Relaxed structures from a DFT study of interstitial H in amorphous In-Ga-Zn oxide (In:Ga:Zn = 10:1:1)

They can include metastable forms and reference structures, such as a clean host or a free molecule. Learned potentials proposed many of the starting structures, and made any amorphous part.

A periodic cell (Ga6HIn60O105Zn6, charge -1), relaxed in r2SCAN:
178
Lattice="13.3438 0 0 0 13.3438 0 0 0 13.3438" pbc="T T T"
O 6.014 0.914 0.163
O 3.341 1.635 0.206
In 8.307 6.971 0.159
In 11.902 1.489 0.293
O 0.394 2.578 0.343
O 4.204 5.935 0.294
O 6.456 9.177 0.364
O 6.94 5.41 0.495
O 9.283 8.941 0.471
Ga 11.141 9.272 0.465
In 3.399 3.889 0.582
O 4.073 11.811 0.746
O 8.08 12.107 0.685
O 1.203 10.67 0.788
O 11.459 11.09 0.853
In 6.686 3 1.08
O 12.835 5.122 1.118
O 10.702 2.911 1.255
Ga 1.762 8.95 1.264
In 5.214 10.275 1.615
In 11.092 6.02 1.744
O 3.543 9.004 1.682
In 9.94 12.461 1.703
In 4.692 0.236 1.75
O 11.662 8.1 1.755
Zn 0.277 3.578 1.947
In 5.352 5.888 1.995
In 13.221 11.719 2.042
O 11.965 0.144 2.106
O 5.086 3.796 2.174
O 9.044 6.81 2.244
O 2.167 4.209 2.296
O 6.239 1.335 2.783
In 9.278 8.782 2.817
O 7.891 3.545 2.92
O 1.319 8.136 2.897
O 5.798 11.93 2.919
O 9.12 0.497 3.042
O 3.214 0.988 3.039
In 9.725 2.523 3.016
O 9.421 10.828 2.952
O 3.798 6.45 3.349
O 10.464 4.75 3.379
In 1.678 6.009 3.386
O 6.653 6.334 3.508
O 12.584 10.38 3.524
O 5.446 9.144 3.635
O 0.269 2.74 3.675
O 12.97 6.119 3.832
In 12.709 8.279 3.761
In 3.293 8.731 3.774
O 0.725 12.703 3.761
In 2.458 2.822 3.94
In 8.487 5.372 3.93
In 7.349 13.157 3.851
In 12.501 0.794 4.156
In 6.131 2.908 4.16
O 3.139 10.788 4.254
O 10.713 8.401 4.378
Zn 10.643 10.79 4.409
In 12.195 4.206 4.462
Ga 6.467 7.868 4.478
In 2.718 12.951 4.494
O 11.107 2.306 4.563
O 8.07 8.7 4.671
In 5.276 10.97 4.779
O 4.278 3.541 4.857
O 11.567 12.35 5.147
O 1.934 4.823 5.224
In 3.989 5.731 5.383
O 2.752 7.51 5.363
In 0.084 11.226 5.366
O 6.984 1.22 5.483
O 7.193 4.134 5.579
O 7.107 11.784 5.567
O 2.443 1.608 5.689
O 0.221 9.094 5.726
H 9.532 3.182 5.787
O 8.956 6.275 5.8
Ga 9.509 8.168 5.796
O 4.42 12.687 5.758
O 5.685 7.129 5.975
O 12.875 1.13 6.246
O 9.854 10.273 6.173
O 1.669 12.271 6.316
O 12.25 4.451 6.52
O 4.708 9.95 6.549
In 8.306 2.312 6.696
Zn 0.792 5.196 6.781
In 3.779 2.845 6.851
In 6.903 5.639 6.967
In 1.869 8.276 6.985
In 5.965 13.306 7.038
In 11.341 2.203 7.055
In 10.763 12.16 7.14
O 9.858 0.681 7.191
O 4.604 4.822 7.203
In 8.047 10.663 7.179
In 3.329 11.35 7.214
In 1.218 0.83 7.271
O 10.535 7.729 7.28
In 10.496 5.581 7.412
In 12.242 8.8 7.395
O 12.515 11.004 7.422
O 0.264 7.074 7.581
O 5.357 1.85 7.679
In 5.416 8.506 7.817
O 7.553 8.783 7.901
O 10.22 3.551 8.229
O 1.965 10.026 8.226
O 3.44 7.712 8.28
O 2.53 2.027 8.419
O 8.527 5.659 8.434
O 7.02 12.042 8.395
O 1.885 5.041 8.483
O 4.365 12.556 8.537
O 7.718 2.681 8.631
O 6.07 6.655 8.698
O 9.672 11.119 8.734
O 12.411 1.876 8.996
In 4.008 5.841 9.014
O 1.229 12.938 9.064
O 11.607 5.683 9.203
In 0.299 11.013 9.281
In 5.784 2.783 9.508
Ga 8.496 4.106 9.507
In 0.286 6.137 9.538
O 12.473 9.142 9.494
In 7.898 7.398 9.553
O 4.913 9.637 9.618
In 3.131 0.321 9.85
In 11.567 3.593 9.914
In 2.116 3.445 10.008
O 4.11 4.018 10.011
In 2.925 9.1 9.986
Zn 8.584 12.105 9.956
In 5.663 11.703 10.134
In 10.552 9.73 10.185
O 12.11 12.145 10.256
In 13.208 0.632 10.419
O 0.224 4.151 10.452
O 6.895 4.28 10.501
O 1.683 7.427 10.516
O 9.676 7.888 10.463
O 4.846 1.299 10.62
O 9.73 4.471 10.821
O 7.346 13.098 10.932
O 1.749 1.553 10.998
Zn 10.745 6.349 10.995
O 4.487 6.733 11.007
O 1.348 10.273 11.04
O 6.904 10.271 11.144
O 3.774 12.116 11.155
O 9.632 11.088 11.518
O 12.622 6.498 11.568
O 7.172 7.192 11.636
In 0.149 8.484 11.611
In 5.603 8.685 11.665
In 5.829 5.338 11.948
O 11.632 2.985 11.987
O 3.597 9.098 12.11
O 11.781 9.515 12.114
In 11.484 11.946 12.226
In 2.807 6.781 12.328
Ga 4.793 1.665 12.368
O 2.112 4.699 12.377
O 13.181 0.081 12.529
In 13.316 4.552 12.524
In 2.781 11.031 12.611
O 5.19 3.445 12.748
In 8.01 0.426 12.753
In 9.812 3.746 12.825
Zn 1.559 1.281 12.924
In 8.049 10.422 12.852
O 10.267 0.186 13.074
O 8.206 2.49 13.111
O 10.071 5.83 13.167
O 1.256 7.818 13.298

A periodic cell (Ga6HIn60O105Zn6, charge -1), relaxed in HSE06:
178
Lattice="13.3438 0 0 0 13.3438 0 0 0 13.3438" pbc="T T T"
O 6.022 0.898 0.076
In 8.329 7.016 0.135
O 3.358 1.657 0.189
In 11.9 1.502 0.3
O 4.218 5.949 0.293
O 0.391 2.554 0.37
O 6.485 9.209 0.4
O 6.947 5.483 0.475
O 9.29 8.967 0.494
Ga 11.149 9.306 0.474
In 3.411 3.91 0.579
O 4.079 11.822 0.72
O 8.086 12.182 0.66
O 1.218 10.727 0.825
O 11.48 11.119 0.873
In 6.677 2.954 1.034
O 12.833 5.099 1.104
O 10.671 2.9 1.241
Ga 1.753 8.997 1.268
In 5.211 10.293 1.603
In 4.67 0.254 1.695
In 11.145 6.064 1.734
O 11.688 8.126 1.749
O 3.536 9.05 1.686
In 9.932 12.503 1.685
Zn 0.262 3.567 1.966
In 5.357 5.906 1.979
O 5.117 3.82 2.133
In 13.2 11.752 2.078
O 11.931 0.165 2.159
O 9.051 6.864 2.209
O 2.17 4.182 2.293
O 6.233 1.367 2.666
In 9.281 8.83 2.794
O 7.875 3.584 2.941
O 1.323 8.152 2.891
O 9.442 10.868 2.937
O 5.754 11.953 2.913
O 9.08 0.503 3.043
O 3.209 0.978 3.036
In 9.683 2.522 2.974
O 10.465 4.797 3.333
In 1.661 6.002 3.333
O 3.779 6.447 3.329
O 6.635 6.333 3.504
O 5.425 9.167 3.634
O 12.583 10.402 3.559
O 0.229 2.76 3.717
O 12.961 6.125 3.739
In 8.525 5.468 3.795
In 12.713 8.282 3.764
In 3.278 8.741 3.756
O 0.654 12.751 3.819
In 7.298 13.167 3.79
In 2.425 2.821 3.94
In 6.088 2.932 4.059
In 12.416 0.834 4.248
O 10.707 8.408 4.33
O 3.104 10.793 4.265
Ga 6.459 7.89 4.446
Zn 10.635 10.834 4.411
O 11.017 2.363 4.519
In 12.138 4.217 4.488
In 2.672 12.949 4.473
O 8.069 8.701 4.613
O 4.269 3.52 4.822
In 5.235 10.98 4.771
O 1.939 4.876 5.181
O 11.552 12.332 5.299
O 6.823 1.22 5.361
In 3.967 5.743 5.363
O 2.827 7.569 5.384
In 0.085 11.189 5.385
O 7.067 11.791 5.541
O 2.398 1.629 5.685
O 7.172 4.092 5.663
O 8.884 6.294 5.728
Ga 9.522 8.175 5.748
O 0.225 9.049 5.724
O 4.355 12.69 5.744
O 5.687 7.144 5.942
H 9.48 2.049 6.111
O 9.787 10.223 6.143
O 1.639 12.282 6.318
O 12.726 1.246 6.362
O 12.27 4.768 6.436
O 4.727 9.999 6.579
In 7.873 2.438 6.724
In 3.806 2.831 6.824
Zn 0.811 5.262 6.753
In 7.019 5.774 6.882
In 1.916 8.313 6.982
In 5.912 13.289 6.966
In 1.155 0.837 7.236
O 4.52 4.816 7.157
O 10.572 7.69 7.201
In 7.993 10.626 7.173
In 3.316 11.376 7.22
In 10.805 11.83 7.271
In 11.045 1.808 7.414
In 10.582 5.58 7.442
O 12.606 10.86 7.449
In 12.297 8.697 7.463
O 5.506 1.932 7.6
O 0.362 7.119 7.665
In 5.395 8.498 7.81
O 7.521 8.743 7.861
O 9.908 0.168 7.998
O 10.271 3.557 8.213
O 2.016 10.03 8.244
O 3.457 7.695 8.293
O 7.036 12.113 8.312
O 2.557 1.961 8.364
O 8.579 5.657 8.405
O 1.877 5.015 8.466
O 4.398 12.58 8.511
O 6.097 6.625 8.638
O 7.78 2.627 8.758
O 9.57 10.918 8.775
In 4.042 5.815 8.99
O 1.216 12.924 9.04
O 12.33 1.841 9.147
O 11.663 5.684 9.234
In 0.327 10.962 9.325
Zn 8.734 12.683 9.41
In 5.804 2.791 9.532
Ga 8.504 4.14 9.525
In 7.897 7.387 9.534
O 12.445 9.13 9.547
In 0.348 6.108 9.573
O 4.963 9.622 9.615
In 3.133 0.278 9.836
In 2.115 3.387 9.908
O 4.093 3.971 9.94
In 11.593 3.63 9.95
In 2.978 9.08 9.993
In 5.768 11.755 10.113
In 10.502 9.727 10.261
O 12.149 12.089 10.282
In 13.228 0.569 10.444
O 9.669 7.853 10.445
O 0.276 4.119 10.463
O 6.88 4.344 10.474
O 1.71 7.432 10.533
O 4.848 1.3 10.587
O 9.742 4.474 10.824
O 7.505 13.168 10.783
O 1.771 1.524 10.969
Zn 10.783 6.367 11.015
O 4.484 6.696 10.99
O 1.4 10.254 11.046
O 3.818 12.1 11.12
O 6.826 10.375 11.255
O 12.667 6.469 11.578
O 7.169 7.252 11.615
In 0.167 8.465 11.614
In 5.628 8.737 11.684
O 9.704 11.027 11.659
O 11.652 3.061 12.025
In 5.846 5.378 11.959
O 3.632 9.096 12.109
O 11.829 9.474 12.15
In 11.485 11.952 12.243
Ga 4.79 1.686 12.332
In 2.822 6.785 12.331
O 2.114 4.73 12.441
O 13.171 0.094 12.535
In 13.342 4.541 12.533
In 2.817 11.027 12.588
In 8.045 0.434 12.652
O 5.198 3.464 12.724
In 9.821 3.774 12.837
Zn 1.565 1.314 12.905
In 8.073 10.474 12.868
O 10.29 0.215 13.068
O 8.216 2.503 13.088
O 10.074 5.853 13.175
O 1.298 7.856 13.294

A periodic cell (Ga6HIn60O105Zn6, charge -1), relaxed in r2SCAN:
178
Lattice="13.3438 0 0 0 13.3438 0 0 0 13.3438" pbc="T T T"
O 6.014 0.932 0.214
O 3.312 1.617 0.165
In 8.304 6.995 0.175
In 11.911 1.474 0.289
O 0.399 2.557 0.298
O 4.186 5.947 0.288
O 6.444 9.185 0.339
In 3.371 3.865 0.511
O 9.273 8.979 0.493
Ga 11.139 9.301 0.483
O 6.928 5.439 0.561
O 4.086 11.806 0.739
O 8.08 12.126 0.698
O 1.194 10.676 0.815
O 11.464 11.119 0.865
O 12.83 5.073 1.048
In 6.634 2.974 1.154
O 10.728 2.882 1.292
Ga 1.719 8.943 1.283
In 5.204 10.257 1.606
O 3.511 9.009 1.672
In 9.951 12.477 1.693
In 4.745 0.203 1.789
In 11.18 6.057 1.764
O 11.664 8.145 1.778
Zn 0.246 3.523 1.922
In 5.298 5.837 2.025
O 11.971 0.166 2.127
O 4.965 3.764 2.095
In 13.221 11.729 2.07
O 2.134 4.162 2.225
O 9.062 6.85 2.244
In 9.311 8.828 2.817
O 6.28 1.324 2.879
O 1.317 8.12 2.943
O 5.849 11.913 2.898
O 9.156 0.519 3.036
O 3.219 0.968 2.991
In 9.72 2.541 3.038
O 7.871 3.574 3.017
O 9.409 10.88 2.986
O 10.456 4.726 3.347
In 1.628 5.941 3.305
O 3.733 6.461 3.339
O 12.551 10.396 3.549
O 12.876 6.085 3.611
O 6.609 6.258 3.562
O 5.478 9.124 3.602
O 0.198 2.732 3.664
In 8.54 5.463 3.842
In 12.718 8.284 3.828
In 3.305 8.727 3.757
O 0.724 12.71 3.784
In 2.608 2.845 3.882
In 7.431 13.105 3.869
In 12.476 0.832 4.16
O 3.202 10.79 4.265
In 6.344 2.803 4.385
O 10.707 8.362 4.38
Zn 10.646 10.831 4.431
In 12.186 4.218 4.457
Ga 6.484 7.854 4.467
In 2.751 12.937 4.463
O 8.081 8.697 4.644
O 10.986 2.352 4.722
In 5.331 10.96 4.758
O 4.48 3.526 4.855
O 2.09 4.697 5.048
O 11.55 12.402 5.173
In 4.018 5.772 5.366
In 0.074 11.251 5.385
O 7.167 11.761 5.547
O 7.202 1.157 5.577
O 2.55 1.621 5.634
O 3.201 7.768 5.552
H 0.918 6.647 5.74
O 0.167 9.119 5.746
O 4.473 12.703 5.715
O 8.931 6.268 5.772
Ga 9.499 8.182 5.798
O 7.468 3.902 5.891
O 5.801 7.088 5.989
O 12.981 1.142 6.218
O 9.863 10.264 6.191
O 1.729 12.242 6.289
O 12.319 4.496 6.497
O 4.98 10.094 6.641
Zn 0.854 5.271 6.656
In 3.866 2.856 6.829
In 1.776 8.123 6.945
In 8.351 2.239 7.018
In 11.443 2.2 6.986
In 6.97 5.612 6.977
In 5.968 13.288 7.039
O 9.893 0.714 7.217
In 1.346 0.795 7.192
O 4.621 4.842 7.183
In 8.011 10.644 7.193
In 3.368 11.275 7.184
In 10.731 12.167 7.165
In 10.475 5.578 7.346
O 10.509 7.718 7.276
O 12.51 11.068 7.426
In 12.162 8.895 7.451
O 5.501 1.902 7.658
O 10.012 3.507 7.707
In 5.378 8.452 7.779
O 0.137 7.342 7.924
O 7.55 8.766 7.905
O 1.967 10 8.183
O 3.41 7.676 8.301
O 2.598 2.002 8.371
O 1.813 5.04 8.401
O 7.026 12.068 8.412
O 8.537 5.649 8.494
O 4.344 12.564 8.509
O 6.074 6.645 8.695
O 9.633 11.139 8.741
O 12.234 1.877 9.009
O 7.81 2.553 8.997
In 4.034 5.831 9.027
O 1.202 12.968 9.025
O 11.515 5.526 9.172
In 0.312 11.03 9.276
In 0.234 6.083 9.547
In 5.76 2.751 9.573
Ga 8.342 4.188 9.649
In 7.87 7.426 9.565
O 12.388 9.273 9.554
O 4.89 9.61 9.611
In 3.107 0.292 9.852
In 2.073 3.43 9.908
In 11.476 3.552 9.928
O 4.054 3.977 9.943
In 2.887 9.064 9.952
Zn 8.55 12.137 9.966
In 5.635 11.671 10.111
In 10.485 9.752 10.227
O 12.098 12.185 10.243
In 13.178 0.649 10.383
O 0.181 4.089 10.417
O 6.739 4.392 10.502
O 9.661 7.878 10.473
O 4.826 1.254 10.638
O 1.658 7.4 10.55
O 9.695 4.416 10.841
O 1.71 1.558 10.945
Zn 10.707 6.329 10.987
O 4.471 6.734 11.012
O 1.338 10.27 11.032
O 7.314 13.083 10.987
O 6.912 10.253 11.113
O 3.753 12.085 11.141
O 12.58 6.477 11.514
O 9.613 11.124 11.542
In 0.112 8.484 11.575
In 5.579 8.686 11.639
O 7.165 7.197 11.662
O 11.595 2.971 11.998
In 5.784 5.389 12.044
O 3.574 9.084 12.106
O 11.766 9.529 12.139
In 11.498 11.948 12.217
O 2.101 4.715 12.334
In 2.776 6.808 12.333
Ga 4.788 1.64 12.384
O 13.185 0.073 12.514
In 13.323 4.509 12.483
In 2.772 11.007 12.617
O 5.193 3.429 12.71
In 8.017 0.452 12.774
Zn 1.55 1.241 12.881
In 9.819 3.751 12.899
In 8.018 10.45 12.851
O 10.271 0.195 13.073
O 8.196 2.514 13.201
O 10.066 5.836 13.188
O 1.198 7.829 13.309

A periodic cell (Ga6HIn60O105Zn6, charge -1), relaxed in HSE06:
178
Lattice="13.3438 0 0 0 13.3438 0 0 0 13.3438" pbc="T T T"
O 3.285 1.678 0.148
O 5.99 0.947 0.229
In 8.318 7.008 0.157
In 11.896 1.483 0.289
O 0.366 2.565 0.303
O 4.201 5.971 0.304
O 6.436 9.226 0.341
In 3.383 3.896 0.527
O 9.267 8.981 0.47
Ga 11.133 9.314 0.47
O 6.932 5.494 0.55
O 4.101 11.805 0.742
O 8.092 12.14 0.684
O 1.22 10.696 0.834
O 11.474 11.13 0.84
O 12.805 5.071 1.053
In 6.625 2.951 1.174
O 10.683 2.855 1.287
Ga 1.733 8.958 1.298
In 5.202 10.262 1.624
In 11.174 6.066 1.746
O 3.521 9.016 1.694
In 9.952 12.48 1.69
In 4.763 0.184 1.806
O 11.64 8.153 1.772
Zn 0.273 3.537 1.921
In 5.309 5.846 2.03
O 11.973 0.155 2.132
O 4.989 3.785 2.091
In 13.219 11.725 2.078
O 9.082 6.857 2.227
O 2.153 4.16 2.251
In 9.35 8.816 2.806
O 6.285 1.332 2.898
O 1.335 8.117 2.949
O 5.858 11.917 2.915
O 9.14 0.499 3.045
O 3.242 0.948 2.998
In 9.717 2.518 3.042
O 7.885 3.567 3.046
O 9.463 10.854 2.952
O 10.469 4.735 3.326
In 1.647 5.936 3.336
O 3.749 6.454 3.361
O 6.639 6.274 3.534
O 12.585 10.385 3.548
O 12.907 6.084 3.623
O 5.488 9.131 3.621
O 0.19 2.739 3.662
In 8.558 5.474 3.807
In 12.74 8.276 3.831
In 3.318 8.727 3.769
O 0.724 12.709 3.789
In 2.622 2.834 3.885
In 7.42 13.117 3.897
In 12.489 0.832 4.162
O 3.228 10.797 4.229
In 6.355 2.804 4.405
In 12.177 4.213 4.44
O 10.734 8.382 4.376
Zn 10.653 10.82 4.435
Ga 6.5 7.851 4.46
In 2.755 12.916 4.454
O 8.11 8.669 4.62
O 10.992 2.338 4.7
In 5.328 10.959 4.772
O 4.487 3.499 4.854
O 2.107 4.686 5.051
O 11.568 12.388 5.183
In 4.007 5.777 5.384
In 0.071 11.237 5.388
O 7.191 1.152 5.604
O 2.553 1.605 5.619
O 3.21 7.776 5.56
O 7.157 11.754 5.552
O 8.938 6.248 5.749
O 4.462 12.686 5.737
H 0.948 6.663 5.753
Ga 9.521 8.163 5.773
O 0.168 9.113 5.755
O 7.43 3.882 5.932
O 5.817 7.076 5.978
O 12.986 1.166 6.223
O 9.838 10.273 6.193
O 1.733 12.215 6.276
O 12.299 4.516 6.464
Zn 0.838 5.255 6.643
O 4.946 10.075 6.64
In 3.865 2.845 6.814
In 8.35 2.233 7.027
In 11.43 2.176 6.994
In 6.999 5.624 6.958
In 1.783 8.105 6.952
In 5.947 13.284 7.054
O 9.896 0.693 7.214
In 1.352 0.765 7.162
O 4.572 4.835 7.178
O 10.537 7.695 7.237
In 8.006 10.646 7.206
In 3.362 11.267 7.199
In 10.727 12.141 7.16
In 10.485 5.558 7.342
O 12.504 11.051 7.427
In 12.177 8.878 7.459
O 10 3.496 7.642
O 5.462 1.879 7.68
In 5.367 8.446 7.778
O 7.522 8.784 7.924
O 0.155 7.361 7.959
O 1.978 9.985 8.188
O 2.582 1.978 8.332
O 3.415 7.652 8.311
O 1.764 5.023 8.393
O 7.002 12.06 8.413
O 8.54 5.65 8.49
O 4.327 12.548 8.524
O 6.082 6.636 8.668
O 9.624 11.138 8.745
O 12.201 1.885 9.033
O 7.781 2.575 8.983
In 4.065 5.824 9.037
O 1.2 12.954 9.007
O 11.527 5.494 9.164
In 0.316 11.013 9.275
In 7.865 7.428 9.55
O 12.376 9.283 9.549
In 5.735 2.755 9.573
In 0.242 6.08 9.556
O 4.885 9.593 9.618
Ga 8.318 4.196 9.652
In 2.042 3.406 9.823
In 3.103 0.288 9.853
O 4.013 3.965 9.914
In 11.494 3.555 9.97
In 2.888 9.045 9.956
Zn 8.54 12.134 9.975
In 5.617 11.658 10.11
In 10.491 9.755 10.233
O 12.112 12.164 10.249
In 13.174 0.627 10.354
O 0.2 4.093 10.45
O 9.664 7.882 10.424
O 6.709 4.401 10.494
O 1.664 7.396 10.568
O 4.8 1.28 10.653
O 9.682 4.398 10.83
O 1.695 1.554 10.898
Zn 10.71 6.335 10.952
O 4.477 6.721 11.025
O 1.351 10.257 11.023
O 7.321 13.102 10.993
O 6.886 10.286 11.135
O 3.75 12.093 11.147
O 12.58 6.484 11.498
O 9.617 11.114 11.544
O 7.171 7.23 11.643
In 0.124 8.485 11.582
In 5.585 8.7 11.65
O 11.582 3.012 12.024
In 5.796 5.403 12.06
O 3.59 9.088 12.106
O 11.773 9.51 12.133
In 11.483 11.974 12.211
In 2.784 6.813 12.348
Ga 4.77 1.674 12.398
O 2.082 4.767 12.427
O 13.145 0.113 12.476
In 13.326 4.53 12.5
In 2.795 10.999 12.618
O 5.2 3.453 12.724
In 8.002 0.463 12.777
Zn 1.531 1.305 12.839
In 9.801 3.753 12.902
In 8.01 10.464 12.855
O 10.263 0.201 13.077
O 8.177 2.519 13.213
O 10.05 5.827 13.183
O 1.22 7.863 13.308

A periodic cell (Ga6HIn60O105Zn6, charge -1), relaxed in r2SCAN:
178
Lattice="13.3438 0 0 0 13.3438 0 0 0 13.3438" pbc="T T T"
O 5.998 0.934 0.24
O 3.265 1.657 0.175
In 8.24 7.042 0.162
In 11.887 1.521 0.297
O 4.142 5.923 0.269
O 0.366 2.603 0.432
O 6.496 9.125 0.364
In 3.325 3.867 0.539
O 9.284 8.995 0.475
Ga 11.147 9.295 0.459
O 6.889 5.466 0.555
O 4.16 11.76 0.732
O 8.087 12.146 0.677
O 1.219 10.676 0.786
O 11.465 11.117 0.845
O 12.824 5.127 1.139
In 6.616 2.948 1.205
Ga 1.744 8.929 1.237
O 10.699 2.945 1.287
O 3.529 8.96 1.645
In 5.223 10.193 1.627
In 11.078 6.045 1.709
O 11.648 8.113 1.749
In 9.958 12.505 1.684
In 4.831 0.119 1.829
In 5.29 5.831 2
In 13.236 11.727 2.041
O 11.974 0.164 2.104
Zn 0.19 3.6 2.083
O 4.913 3.748 2.112
O 8.989 6.879 2.23
O 2.114 4.188 2.31
In 9.231 8.862 2.782
O 6.318 1.305 2.926
O 1.304 8.138 2.875
O 5.928 11.866 2.912
O 9.176 0.56 3.022
O 3.294 0.91 2.989
O 7.896 3.583 3.027
O 9.358 10.917 2.953
In 9.8 2.602 3.098
O 3.782 6.46 3.32
O 10.454 4.819 3.391
In 1.68 6 3.439
O 12.553 10.397 3.506
O 6.554 6.236 3.597
O 5.413 9.099 3.617
O 0.392 2.518 3.72
In 2.817 2.82 3.815
In 12.697 8.325 3.76
In 3.264 8.73 3.755
O 0.709 12.684 3.777
In 8.499 5.5 3.86
O 12.994 6.204 3.913
In 7.503 13.07 3.894
O 3.211 10.814 4.125
In 12.389 0.736 4.181
O 10.652 8.417 4.365
Zn 10.609 10.756 4.385
In 6.463 2.769 4.453
Ga 6.472 7.853 4.473
In 2.73 12.92 4.461
H 0.206 2.978 4.579
O 7.999 8.824 4.583
O 11.02 2.295 4.743
In 5.303 10.955 4.76
O 4.58 3.489 4.88
O 2.203 4.705 5.131
In 11.746 5.004 5.103
O 11.481 12.307 5.1
In 4.089 5.754 5.34
O 2.704 7.47 5.33
In 0.058 11.253 5.38
O 7.299 1.143 5.627
O 2.56 1.65 5.628
O 7.112 11.763 5.598
O 0.188 9.107 5.714
O 4.462 12.691 5.74
O 8.636 6.477 5.759
Ga 9.406 8.305 5.791
O 7.578 3.915 5.925
O 5.668 7.15 5.98
O 13.025 3.679 6.204
O 9.8 10.301 6.157
O 12.886 0.705 6.311
O 1.742 12.226 6.28
O 4.688 9.935 6.509
In 3.9 2.828 6.847
Zn 1.18 4.649 6.794
In 11.591 2.178 6.938
In 8.499 2.251 7.045
In 6.922 5.644 6.955
In 1.813 8.203 6.978
In 6.002 13.299 7.029
In 10.804 12.195 7.136
In 1.337 0.816 7.185
O 4.687 4.826 7.181
In 8.056 10.705 7.239
In 3.358 11.33 7.24
O 9.971 0.725 7.255
O 10.365 7.869 7.335
In 10.354 5.689 7.362
In 12.181 8.791 7.385
O 12.508 10.996 7.407
O 0.172 7.123 7.622
O 5.51 1.882 7.687
O 10.185 3.492 7.812
In 5.387 8.514 7.807
O 7.511 8.837 7.925
O 1.962 9.999 8.2
O 3.429 7.679 8.257
O 2.57 2.039 8.384
O 7.028 12.084 8.442
O 1.94 5.044 8.489
O 8.511 5.652 8.487
O 4.37 12.588 8.534
O 6.081 6.682 8.683
O 9.68 11.177 8.733
O 12.334 1.883 9.005
O 7.84 2.567 8.987
In 4.066 5.825 9.014
O 1.238 12.944 9.026
O 11.526 5.591 9.131
In 0.31 11.005 9.257
In 0.232 6.102 9.466
O 12.441 9.164 9.493
In 5.793 2.728 9.597
In 7.876 7.456 9.552
O 4.881 9.653 9.601
Ga 8.353 4.196 9.655
In 3.11 0.316 9.864
In 11.488 3.567 9.856
In 2.105 3.452 10.039
O 4.101 3.974 9.973
In 2.899 9.068 9.964
Zn 8.593 12.166 9.972
In 10.535 9.753 10.175
In 5.649 11.723 10.151
O 12.12 12.142 10.241
In 13.201 0.627 10.371
O 0.178 4.14 10.399
O 6.759 4.382 10.521
O 1.641 7.397 10.482
O 9.66 7.902 10.466
O 4.835 1.251 10.674
O 9.723 4.444 10.817
O 1.715 1.56 10.979
Zn 10.713 6.348 10.963
O 4.453 6.73 10.993
O 1.344 10.259 11.021
O 7.335 13.107 10.979
O 6.872 10.279 11.155
O 3.752 12.105 11.155
O 12.576 6.477 11.516
O 9.623 11.115 11.509
O 7.144 7.2 11.629
In 0.111 8.475 11.553
In 5.58 8.687 11.654
O 11.609 3.031 11.999
In 5.755 5.365 12.036
O 3.579 9.079 12.096
O 11.77 9.531 12.107
In 11.485 11.967 12.211
O 2.066 4.672 12.311
In 2.754 6.775 12.293
Ga 4.755 1.651 12.422
O 13.152 0.121 12.505
In 13.27 4.533 12.517
In 2.795 11.011 12.621
O 5.181 3.429 12.746
In 8.008 0.479 12.775
In 8.035 10.464 12.846
Zn 1.491 1.302 12.922
In 9.784 3.763 12.867
O 10.265 0.224 13.057
O 8.157 2.538 13.191
O 10 5.853 13.171
O 1.208 7.821 13.26
